Relaxed structures from a DFT study of B at the coincidence interface of Ru(0001) with Ta-terminated WC-type TaN(0001)

They can include metastable forms and reference structures, such as a clean host or a free molecule. Learned potentials proposed many of the starting structures, and made any amorphous part.

A periodic cell (BN39Ru96Ta52), relaxed in r2SCAN with the first 42 atoms held:
188
Lattice="10.8172 0 0 -5.4086 9.368 0 -5.4086 3.1227 23.8692" pbc="T T T"
Ru -0.046 1.542 0.071
Ru 8.016 1.461 0.108
Ru 2.66 1.69 0.108
Ru -1.348 3.868 0.1
Ru 1.404 4 0.096
Ru -2.651 6.147 0.096
Ru -0.004 6.244 0.089
Ru 5.537 6.213 0.108
Ru 2.725 6.268 0.1
Ru -4.056 8.632 0.071
Ru -1.39 8.596 0.1
Ru 1.235 8.585 0.096
Ru 4.089 8.559 0.071
Ru 5.303 1.584 0.248
Ru 6.787 3.802 0.248
Ru 4.124 3.978 0.248
N 0.848 2.87 20.222
N -6.237 6.509 20.219
N -3.352 7.193 20.222
N 2.492 8.669 20.222
N -5.413 9.367 20.196
N -2.526 10.082 20.219
N -7.475 11.509 20.219
N 3.747 3.616 20.254
N -4.156 4.309 20.254
N -1.231 5.017 20.259
N 1.672 5.795 20.259
N -0.453 7.92 20.259
N 0.396 10.807 20.254
Ta 5.404 3.121 21.706
Ta -2.441 3.787 21.707
Ta 0.52 4.522 21.709
Ta 3.342 5.363 21.707
Ta -4.619 5.99 21.709
Ta -1.757 6.651 21.709
Ta 1.225 7.559 21.709
Ta -6.657 8.221 21.673
Ta -3.798 8.862 21.673
Ta -0.914 9.583 21.707
Ta -8.734 10.367 21.709
Ta -5.783 11.017 21.673
Ta -2.886 11.743 21.709
Ru -1.392 2.293 2.248
Ru -0.013 4.667 2.216
Ru -1.369 7.019 2.213
Ru 1.345 7.016 2.218
Ru 4.087 7.012 2.248
Ru -5.423 9.357 2.238
Ru -2.737 9.398 2.246
Ru 1.307 2.339 2.258
Ru 6.741 2.287 2.318
Ru 4.007 2.358 2.318
Ru -2.704 4.653 2.266
Ru 2.702 4.692 2.268
Ru 5.437 4.69 2.32
Ru -4.049 7.037 2.256
Ru 2.697 9.326 2.26
Ru -0.038 9.356 2.264
Ru -0.022 6.221 4.331
Ru -0.031 1.54 4.365
Ru 5.376 1.54 4.403
Ru 8.093 1.519 4.376
Ru 2.664 1.553 4.379
Ru -1.375 3.873 4.356
Ru 1.327 3.888 4.359
Ru 4.037 3.895 4.406
Ru 6.744 3.871 4.407
Ru -2.72 6.227 4.351
Ru 2.694 6.227 4.363
Ru 5.401 6.237 4.381
Ru -4.075 8.578 4.364
Ru -1.383 8.57 4.352
Ru 1.328 8.554 4.353
Ru 4.043 8.558 4.367
Ru -1.397 2.299 6.524
Ru 1.308 2.313 6.534
Ru 4.019 2.307 6.542
Ru 6.733 2.306 6.54
Ru -0.046 4.64 6.488
Ru 2.666 4.647 6.528
Ru -2.742 4.664 6.509
Ru 5.378 4.66 6.545
Ru -4.084 7.011 6.515
Ru -1.382 7.01 6.482
Ru 1.333 6.974 6.492
Ru 4.039 6.984 6.533
Ru -5.439 9.342 6.524
Ru -0.025 9.339 6.496
Ru 2.677 9.319 6.526
Ru -2.738 9.356 6.518
Ru -0.063 1.521 8.646
Ru 8.064 1.482 8.648
Ru -1.438 3.861 8.587
Ru 1.269 3.853 8.629
Ru -2.743 6.248 8.597
Ru -0.045 6.188 8.557
Ru 2.695 6.179 8.633
Ru 1.317 8.5 8.565
Ru 4.04 8.522 8.641
Ru -4.082 8.578 8.622
Ru -1.373 8.588 8.591
Ru 2.638 1.545 8.667
Ru 5.385 1.513 8.66
Ru 4.016 3.855 8.659
Ru 6.715 3.863 8.659
Ru 5.403 6.223 8.668
Ru -1.325 7.046 10.624
Ru -2.802 4.721 10.74
Ru -0.19 4.662 10.681
Ru 1.301 6.806 10.702
Ru 0.036 9.297 10.745
Ru 4.052 2.305 10.799
Ru 6.649 2.318 10.827
Ru -1.491 2.374 10.811
Ru 1.216 2.371 10.845
Ru 2.641 4.555 10.765
Ru 5.35 4.587 10.815
Ru 4.076 6.879 10.838
Ru -3.994 7.06 10.8
Ru 2.571 9.067 10.785
Ru -2.684 9.384 10.795
Ru -5.366 9.308 10.852
B -6.946 10.009 11.885
Ta 2.578 2.402 13.078
Ta 5.421 3.162 13.1
Ta -2.388 3.825 13.074
Ta 0.552 4.595 13.081
Ta 3.347 5.361 13.08
Ta -4.597 6.003 13.074
Ta -1.723 6.671 13.069
Ta 1.25 7.586 13.087
Ta -6.637 8.179 13.119
Ta -3.771 8.87 13.093
Ta -0.896 9.603 13.072
Ta 2.054 10.424 13.091
Ta -0.236 1.753 13.164
N 3.767 3.635 14.548
N -4.133 4.328 14.538
N -1.202 5.049 14.534
N 1.692 5.827 14.548
N -0.43 7.939 14.526
N 0.42 10.829 14.543
N -2.043 2.181 14.575
N 0.893 2.922 14.594
N 4.595 6.523 14.568
N -3.336 7.204 14.554
N 2.511 8.688 14.569
N -5.382 9.391 14.584
N -2.5 10.095 14.564
Ta 2.519 2.425 15.967
Ta 5.423 3.138 15.962
Ta -2.476 3.852 15.958
Ta 0.441 4.593 15.963
Ta 3.346 5.311 15.963
Ta -4.56 6.011 15.959
Ta -1.653 6.733 15.95
Ta 1.255 7.471 15.959
Ta -6.645 8.189 15.97
Ta -3.734 8.897 15.964
Ta -0.831 9.62 15.956
Ta 2.089 10.347 15.963
Ta -5.805 11.07 15.98
N 0.851 2.906 17.401
N 3.757 3.621 17.399
N -4.147 4.328 17.396
N -1.234 5.053 17.396
N 1.674 5.786 17.399
N -6.23 6.495 17.395
N -3.317 7.205 17.392
N -0.417 7.934 17.395
N 2.495 8.662 17.395
N -5.4 9.378 17.392
N -2.488 10.1 17.393
N 0.416 10.818 17.396
N -7.483 11.54 17.395
Ta 5.411 3.127 18.836
Ta -2.487 3.842 18.832
Ta 0.427 4.575 18.838
Ta 3.333 5.299 18.833
Ta -4.57 6.003 18.828
Ta -1.663 6.721 18.834
Ta 1.241 7.457 18.836
Ta -6.658 8.175 18.818
Ta -3.743 8.887 18.817
Ta -0.84 9.61 18.831
Ta -8.742 10.333 18.829
Ta -5.817 11.056 18.82
Ta -2.906 11.781 18.831

A periodic cell (BN39Ru96Ta52), relaxed in r2SCAN with the first 42 atoms held:
188
Lattice="10.8172 0 0 -5.4086 9.368 0 -5.4086 3.1227 23.8692" pbc="T T T"
Ru -0.046 1.542 0.071
Ru 8.016 1.461 0.108
Ru 2.66 1.69 0.108
Ru -1.348 3.868 0.1
Ru 1.404 4 0.096
Ru -2.651 6.147 0.096
Ru -0.004 6.244 0.089
Ru 5.537 6.213 0.108
Ru 2.725 6.268 0.1
Ru -4.056 8.632 0.071
Ru -1.39 8.596 0.1
Ru 1.235 8.585 0.096
Ru 4.089 8.559 0.071
Ru 5.303 1.584 0.248
Ru 6.787 3.802 0.248
Ru 4.124 3.978 0.248
N 0.848 2.87 20.222
N -6.237 6.509 20.219
N -3.352 7.193 20.222
N 2.492 8.669 20.222
N -5.413 9.367 20.196
N -2.526 10.082 20.219
N -7.475 11.509 20.219
N 3.747 3.616 20.254
N -4.156 4.309 20.254
N -1.231 5.017 20.259
N 1.672 5.795 20.259
N -0.453 7.92 20.259
N 0.396 10.807 20.254
Ta 5.404 3.121 21.706
Ta -2.441 3.787 21.707
Ta 0.52 4.522 21.709
Ta 3.342 5.363 21.707
Ta -4.619 5.99 21.709
Ta -1.757 6.651 21.709
Ta 1.225 7.559 21.709
Ta -6.657 8.221 21.673
Ta -3.798 8.862 21.673
Ta -0.914 9.583 21.707
Ta -8.734 10.367 21.709
Ta -5.783 11.017 21.673
Ta -2.886 11.743 21.709
Ru -1.334 2.315 2.243
Ru 0.038 4.688 2.218
Ru -1.317 7.038 2.22
Ru 1.398 7.038 2.213
Ru 4.146 7.028 2.244
Ru -5.364 9.374 2.234
Ru -2.68 9.413 2.248
Ru 6.801 2.304 2.313
Ru 1.363 2.357 2.258
Ru 4.064 2.376 2.319
Ru -2.65 4.669 2.265
Ru 2.756 4.715 2.268
Ru 5.493 4.708 2.314
Ru -3.989 7.054 2.253
Ru 2.757 9.346 2.253
Ru 0.02 9.374 2.265
Ru 1.427 3.92 4.346
Ru 0.08 6.262 4.332
Ru 0.068 1.57 4.364
Ru 2.765 1.573 4.374
Ru 5.486 1.564 4.401
Ru 8.196 1.557 4.375
Ru -1.27 3.912 4.36
Ru 4.151 3.926 4.392
Ru 6.861 3.907 4.399
Ru -2.612 6.26 4.357
Ru 2.799 6.269 4.351
Ru 5.512 6.272 4.366
Ru -3.972 8.608 4.364
Ru -1.279 8.603 4.361
Ru 1.43 8.599 4.354
Ru 4.144 8.597 4.361
Ru 1.463 2.347 6.506
Ru 4.172 2.34 6.502
Ru -1.239 2.367 6.508
Ru 6.893 2.365 6.542
Ru -2.568 4.722 6.531
Ru 0.12 4.713 6.48
Ru 2.842 4.7 6.485
Ru 5.562 4.717 6.521
Ru 4.218 7.049 6.512
Ru -3.914 7.056 6.535
Ru -1.222 7.064 6.514
Ru 1.486 7.054 6.464
Ru -5.283 9.387 6.526
Ru -2.58 9.391 6.535
Ru 0.131 9.385 6.528
Ru 2.838 9.388 6.527
Ru 1.509 3.909 8.545
Ru 2.9 6.29 8.536
Ru 0.112 1.577 8.628
Ru 2.842 1.582 8.645
Ru -1.19 3.945 8.616
Ru 4.285 3.871 8.568
Ru -2.522 6.313 8.645
Ru 0.185 6.302 8.568
Ru 1.539 8.607 8.624
Ru 4.236 8.601 8.645
Ru 5.57 1.587 8.658
Ru 8.273 1.576 8.662
Ru 6.955 3.953 8.677
Ru 5.61 6.269 8.65
Ru -3.903 8.626 8.66
Ru -1.189 8.637 8.662
Ru 3.04 4.749 10.508
Ru 0.218 4.773 10.613
Ru 1.487 2.331 10.709
Ru 1.624 7.004 10.666
Ru 4.271 2.335 10.833
Ru -1.261 2.437 10.795
Ru 6.939 2.373 10.803
Ru 5.62 4.664 10.843
Ru -2.405 4.8 10.824
Ru 4.296 6.981 10.802
Ru -3.803 7.106 10.828
Ru -1.02 7.109 10.762
Ru -5.253 9.391 10.84
Ru 0.262 9.436 10.783
Ru 2.885 9.351 10.835
Ru -2.53 9.456 10.865
B 1.765 4.032 11.812
Ta 2.455 2.283 13.121
Ta 5.284 3.097 13.097
Ta -2.672 3.765 13.113
Ta 3.194 5.375 13.05
Ta -4.725 6.004 13.077
Ta -1.884 6.688 13.101
Ta 1.071 7.474 13.076
Ta 4.061 8.19 13.087
Ta -3.871 8.832 13.098
Ta -0.95 9.545 13.082
Ta 1.98 10.312 13.09
Ta -5.886 10.977 13.077
Ta 0.125 4.514 13.167
N 3.646 3.595 14.536
N 1.529 5.761 14.523
N 0.312 10.785 14.541
N -2.17 2.119 14.558
N 0.74 2.845 14.555
N -4.273 4.313 14.57
N -1.414 5.032 14.599
N 4.474 6.487 14.556
N -3.454 7.186 14.59
N -0.558 7.897 14.563
N 2.387 8.636 14.553
N -5.497 9.34 14.575
N -2.594 10.049 14.582
Ta 3.239 5.276 15.947
Ta 2.419 2.392 15.966
Ta 5.324 3.11 15.964
Ta -2.587 3.819 15.979
Ta 0.331 4.549 15.974
Ta -4.667 5.989 15.967
Ta -1.761 6.708 15.979
Ta 1.156 7.429 15.956
Ta -6.744 8.152 15.96
Ta -3.827 8.869 15.971
Ta -0.917 9.59 15.967
Ta 1.995 10.307 15.962
Ta -5.902 11.031 15.961
N 0.78 2.878 17.395
N 3.686 3.602 17.395
N -4.221 4.308 17.405
N -1.306 5.029 17.411
N 1.605 5.758 17.395
N -6.305 6.473 17.392
N -3.389 7.189 17.404
N -0.478 7.913 17.404
N 2.428 8.635 17.392
N -5.468 9.358 17.389
N -2.551 10.081 17.398
N 0.354 10.798 17.399
N -7.548 11.513 17.396
Ta 5.376 3.116 18.837
Ta -2.522 3.828 18.838
Ta 0.392 4.56 18.839
Ta 3.297 5.288 18.829
Ta -4.607 5.993 18.832
Ta -1.697 6.709 18.843
Ta 1.208 7.444 18.836
Ta -6.693 8.163 18.815
Ta -3.777 8.878 18.819
Ta -0.872 9.599 18.834
Ta -8.776 10.321 18.829
Ta -5.852 11.042 18.816
Ta -2.94 11.769 18.829

A periodic cell (N39Ru96Ta52), relaxed in r2SCAN with the first 42 atoms held:
187
Lattice="10.8172 0 0 -5.4086 9.368 0 -5.4086 3.1227 23.8692" pbc="T T T"
Ru -0.046 1.542 0.071
Ru 8.016 1.461 0.108
Ru 2.66 1.69 0.108
Ru -1.348 3.868 0.1
Ru 1.404 4 0.096
Ru -2.651 6.147 0.096
Ru -0.004 6.244 0.089
Ru 5.537 6.213 0.108
Ru 2.725 6.268 0.1
Ru -4.056 8.632 0.071
Ru -1.39 8.596 0.1
Ru 1.235 8.585 0.096
Ru 4.089 8.559 0.071
Ru 5.303 1.584 0.248
Ru 6.787 3.802 0.248
Ru 4.124 3.978 0.248
N 0.848 2.87 20.222
N -6.237 6.509 20.219
N -3.352 7.193 20.222
N 2.492 8.669 20.222
N -5.413 9.367 20.196
N -2.526 10.082 20.219
N -7.475 11.509 20.219
N 3.747 3.616 20.254
N -4.156 4.309 20.254
N -1.231 5.017 20.259
N 1.672 5.795 20.259
N -0.453 7.92 20.259
N 0.396 10.807 20.254
Ta 5.404 3.121 21.706
Ta -2.441 3.787 21.707
Ta 0.52 4.522 21.709
Ta 3.342 5.363 21.707
Ta -4.619 5.99 21.709
Ta -1.757 6.651 21.709
Ta 1.225 7.559 21.709
Ta -6.657 8.221 21.673
Ta -3.798 8.862 21.673
Ta -0.914 9.583 21.707
Ta -8.734 10.367 21.709
Ta -5.783 11.017 21.673
Ta -2.886 11.743 21.709
Ru -0.005 4.677 2.221
Ru -1.36 7.029 2.222
Ru 1.354 7.026 2.222
Ru -5.413 9.366 2.24
Ru -1.382 2.304 2.252
Ru 1.317 2.349 2.263
Ru 6.751 2.297 2.321
Ru 4.017 2.368 2.321
Ru -2.695 4.663 2.271
Ru 2.711 4.703 2.271
Ru 5.447 4.701 2.322
Ru -4.038 7.047 2.263
Ru 4.097 7.021 2.252
Ru 2.708 9.336 2.263
Ru -2.727 9.407 2.252
Ru -0.027 9.365 2.271
Ru -0.003 6.243 4.345
Ru 8.111 1.539 4.384
Ru -0.013 1.558 4.373
Ru 2.683 1.569 4.383
Ru 5.395 1.556 4.409
Ru -1.356 3.892 4.365
Ru 1.343 3.907 4.364
Ru 4.056 3.913 4.409
Ru 6.766 3.893 4.41
Ru -2.7 6.246 4.363
Ru 2.71 6.248 4.365
Ru 5.422 6.256 4.385
Ru -4.056 8.596 4.373
Ru -1.363 8.59 4.364
Ru 1.347 8.577 4.363
Ru 4.06 8.578 4.373
Ru -1.368 2.33 6.536
Ru 1.333 2.339 6.541
Ru 4.047 2.337 6.547
Ru 6.764 2.337 6.547
Ru -2.711 4.694 6.527
Ru -0.02 4.674 6.505
Ru 2.694 4.673 6.528
Ru 5.407 4.69 6.547
Ru -4.051 7.04 6.54
Ru -1.353 7.044 6.505
Ru 1.365 7.014 6.506
Ru 4.069 7.019 6.537
Ru -5.412 9.367 6.536
Ru -2.709 9.383 6.536
Ru 0.009 9.366 6.527
Ru 2.711 9.352 6.541
Ru -1.399 3.891 8.622
Ru 1.307 3.889 8.625
Ru -0.002 6.243 8.575
Ru 2.734 6.21 8.623
Ru -2.696 6.287 8.624
Ru -1.341 8.629 8.623
Ru 1.381 8.555 8.625
Ru -0.032 1.55 8.661
Ru 8.105 1.524 8.671
Ru 2.674 1.581 8.671
Ru 5.416 1.56 8.665
Ru 4.049 3.893 8.665
Ru 6.753 3.91 8.665
Ru 5.441 6.256 8.671
Ru -4.052 8.616 8.66
Ru 4.078 8.565 8.66
Ru -0.126 4.726 10.676
Ru 1.375 6.894 10.677
Ru -1.254 7.108 10.675
Ru -1.438 2.343 10.816
Ru 1.241 2.391 10.822
Ru 4.096 2.351 10.819
Ru 6.728 2.372 10.819
Ru 2.661 4.598 10.768
Ru 5.394 4.641 10.819
Ru -2.758 4.76 10.767
Ru 4.097 6.95 10.818
Ru -3.959 7.093 10.82
Ru 2.713 9.246 10.823
Ru -5.41 9.366 10.844
Ru -2.663 9.438 10.818
Ru 0.093 9.37 10.77
Ta 2.521 2.369 13.073
Ta 5.405 3.122 13.095
Ta -2.434 3.792 13.073
Ta 0.529 4.529 13.078
Ta 3.334 5.365 13.072
Ta -4.624 5.996 13.073
Ta -1.757 6.642 13.078
Ta 1.215 7.564 13.079
Ta -6.661 8.222 13.09
Ta -3.799 8.859 13.09
Ta -0.912 9.576 13.073
Ta 2.09 10.369 13.073
Ta -5.78 11.019 13.09
N 3.747 3.615 14.531
N -4.157 4.31 14.531
N -1.225 5.02 14.528
N 1.667 5.8 14.528
N -0.455 7.914 14.528
N 0.397 10.807 14.532
N -2.062 2.144 14.56
N 0.851 2.869 14.557
N 4.575 6.512 14.56
N -3.356 7.191 14.557
N 2.491 8.673 14.558
N -5.413 9.367 14.577
N -2.526 10.076 14.56
Ta 2.496 2.406 15.955
Ta 5.404 3.122 15.955
Ta -2.493 3.833 15.953
Ta 0.421 4.567 15.951
Ta 3.328 5.294 15.953
Ta -4.578 5.998 15.955
Ta -1.67 6.714 15.951
Ta 1.236 7.451 15.951
Ta -6.664 8.171 15.961
Ta -3.752 8.881 15.961
Ta -0.848 9.605 15.953
Ta 2.07 10.328 15.955
Ta -5.823 11.049 15.961
N 0.836 2.89 17.391
N 3.743 3.609 17.392
N -4.16 4.316 17.392
N -1.246 5.039 17.392
N 1.661 5.772 17.392
N -6.243 6.484 17.39
N -3.329 7.194 17.391
N -0.427 7.922 17.392
N 2.481 8.649 17.391
N -5.413 9.367 17.388
N -2.5 10.089 17.39
N 0.404 10.807 17.392
N -7.495 11.528 17.39
Ta 5.404 3.121 18.833
Ta -2.493 3.835 18.828
Ta 0.421 4.567 18.833
Ta 3.327 5.293 18.828
Ta -4.577 5.997 18.826
Ta -1.668 6.714 18.833
Ta 1.235 7.45 18.833
Ta -6.664 8.169 18.814
Ta -3.75 8.882 18.815
Ta -0.846 9.604 18.828
Ta -8.748 10.327 18.826
Ta -5.824 11.049 18.814
Ta -2.913 11.775 18.826

A slab (BN39Ru96Ta52), relaxed in r2SCAN with the first 42 atoms held:
188
Lattice="10.8172 0 0 -5.4086 9.368 0 0 0 34.49" pbc="T T F"
N 2.883 0.714 13.628
N 8.751 2.142 13.628
N 0.848 2.871 13.631
N 4.58 6.51 13.628
N -3.352 7.194 13.631
N 2.492 8.67 13.631
N 5.404 9.367 13.605
N 5.805 1.44 13.663
N 3.747 3.616 13.663
N 6.661 4.31 13.663
N -1.231 5.018 13.668
N 1.672 5.795 13.668
N -0.453 7.921 13.668
Ta 4.495 0.215 15.116
Ta 7.492 1 15.118
Ta -0.374 1.65 15.082
Ta 2.523 2.375 15.118
Ta 5.404 3.122 15.115
Ta 8.376 3.787 15.116
Ta 0.52 4.523 15.118
Ta 3.342 5.363 15.116
Ta 6.198 5.991 15.118
Ta -1.757 6.651 15.118
Ta 1.225 7.56 15.118
Ta 4.16 8.221 15.082
Ta -3.798 8.863 15.082
Ru 4.09 2.314 17.349
Ru 6.762 2.387 17.349
Ru 5.362 4.665 17.349
Ru 2.726 0.024 17.378
Ru 1.235 2.34 17.374
Ru 9.427 2.351 17.378
Ru 2.607 4.584 17.386
Ru -2.748 4.813 17.386
Ru 4.06 6.991 17.378
Ru -4.005 7.124 17.374
Ru 0.128 9.337 17.386
Ru 2.757 9.27 17.374
Ru 5.404 9.367 17.368
Ru -0.106 4.707 17.526
Ru 1.378 6.925 17.526
Ru -1.285 7.102 17.526
B -0.004 6.245 5.234
Ta 4.556 0.298 6.501
Ta 7.481 0.966 6.511
Ta -0.419 1.677 6.501
Ta 2.499 2.402 6.51
Ta 5.405 3.122 6.519
Ta 8.274 3.799 6.501
Ta 0.426 4.515 6.492
Ta 3.383 5.268 6.501
Ta 6.233 5.998 6.511
Ta -1.717 6.738 6.492
Ta 1.279 7.482 6.492
Ta 4.159 8.169 6.5
Ta -3.751 8.887 6.5
N -1.256 5.037 7.947
N 1.667 5.764 7.947
N -0.424 7.933 7.947
N 10.813 0 7.963
N 2.909 0.731 7.967
N 5.812 1.445 7.974
N 8.723 2.156 7.967
N 0.836 2.852 7.969
N 3.749 3.607 7.974
N 6.653 4.313 7.974
N 4.582 6.479 7.967
N -3.362 7.213 7.969
N 2.514 8.668 7.969
Ta 4.571 0.237 9.365
Ta 7.481 0.96 9.369
Ta -0.42 1.681 9.359
Ta 2.494 2.405 9.369
Ta 5.405 3.122 9.378
Ta 8.321 3.843 9.365
Ta 0.413 4.567 9.358
Ta 3.323 5.287 9.364
Ta 6.239 6.001 9.369
Ta -1.665 6.723 9.359
Ta 1.241 7.444 9.359
Ta 4.157 8.166 9.359
Ta -3.748 8.887 9.359
N 10.813 -0.001 10.784
N 2.909 0.722 10.797
N 5.816 1.439 10.809
N 8.731 2.161 10.797
N 0.831 2.888 10.796
N 3.741 3.607 10.809
N 6.657 4.32 10.809
N -1.247 5.043 10.8
N 1.658 5.769 10.8
N 4.574 6.483 10.797
N -3.328 7.2 10.796
N -0.423 7.922 10.8
N 2.485 8.646 10.796
Ta 4.564 0.236 12.241
Ta 7.479 0.96 12.238
Ta -0.416 1.682 12.222
Ta 2.494 2.407 12.238
Ta 5.404 3.122 12.248
Ta 8.324 3.837 12.241
Ta 0.42 4.567 12.242
Ta 3.326 5.293 12.241
Ta 6.24 6 12.238
Ta -1.668 6.717 12.242
Ta 1.237 7.45 12.243
Ta 4.154 8.169 12.222
Ta -3.75 8.883 12.222
Ru 1.345 0.782 19.501
Ru 4.09 0.777 19.525
Ru 6.776 0.802 19.535
Ru 9.453 0.783 19.501
Ru -0.034 3.122 19.549
Ru 2.699 3.092 19.536
Ru 5.399 3.124 19.513
Ru 8.086 3.163 19.525
Ru 4.02 5.43 19.525
Ru 6.721 5.476 19.535
Ru -2.703 7.829 19.548
Ru 2.708 7.788 19.548
Ru 5.399 7.803 19.501
Ru 1.336 5.421 19.598
Ru -1.398 5.493 19.597
Ru 0.032 7.824 19.597
Ru 2.695 0.011 21.64
Ru 8.11 0.002 21.64
Ru 10.804 0 21.621
Ru 1.335 2.333 21.64
Ru 4.048 2.338 21.641
Ru 6.748 2.348 21.641
Ru 9.441 2.34 21.641
Ru 5.39 4.682 21.641
Ru 4.052 7.018 21.64
Ru 6.743 7.035 21.64
Ru 5.409 0.016 21.653
Ru -0.026 4.678 21.678
Ru 2.699 4.665 21.653
Ru 8.08 4.688 21.653
Ru -1.364 7.041 21.678
Ru 1.351 7.019 21.677
Ru 1.333 0.78 23.798
Ru 4.041 0.782 23.805
Ru 6.747 0.785 23.807
Ru 9.451 0.783 23.799
Ru -0.019 3.119 23.802
Ru 2.686 3.12 23.807
Ru 5.391 3.125 23.796
Ru 8.095 3.127 23.805
Ru -1.375 5.467 23.807
Ru 1.337 5.463 23.807
Ru 4.036 5.466 23.805
Ru 6.739 5.47 23.806
Ru -2.726 7.812 23.802
Ru -0.015 7.813 23.807
Ru 2.692 7.81 23.802
Ru 5.389 7.811 23.798
Ru 2.683 0.004 25.942
Ru 5.388 0.004 25.942
Ru 8.095 0.001 25.941
Ru 10.797 0.002 25.942
Ru 1.33 2.343 25.941
Ru 4.037 2.345 25.942
Ru 6.738 2.344 25.942
Ru 9.443 2.342 25.942
Ru -0.021 4.684 25.945
Ru 2.686 4.685 25.942
Ru 5.389 4.684 25.942
Ru 8.091 4.685 25.942
Ru -1.374 7.029 25.945
Ru 1.334 7.028 25.945
Ru 4.038 7.028 25.942
Ru 6.74 7.03 25.941
Ru 1.332 0.784 27.987
Ru 4.038 0.787 27.988
Ru 6.739 0.783 27.989
Ru 9.444 0.783 27.987
Ru -0.023 3.126 27.986
Ru 2.683 3.127 27.989
Ru 5.387 3.125 27.99
Ru 8.089 3.125 27.988
Ru -1.375 5.468 27.986
Ru 1.332 5.465 27.986
Ru 4.038 5.464 27.988
Ru 6.742 5.466 27.989
Ru -2.724 7.811 27.986
Ru -0.018 7.811 27.986
Ru 2.684 7.808 27.986
Ru 5.389 7.808 27.987
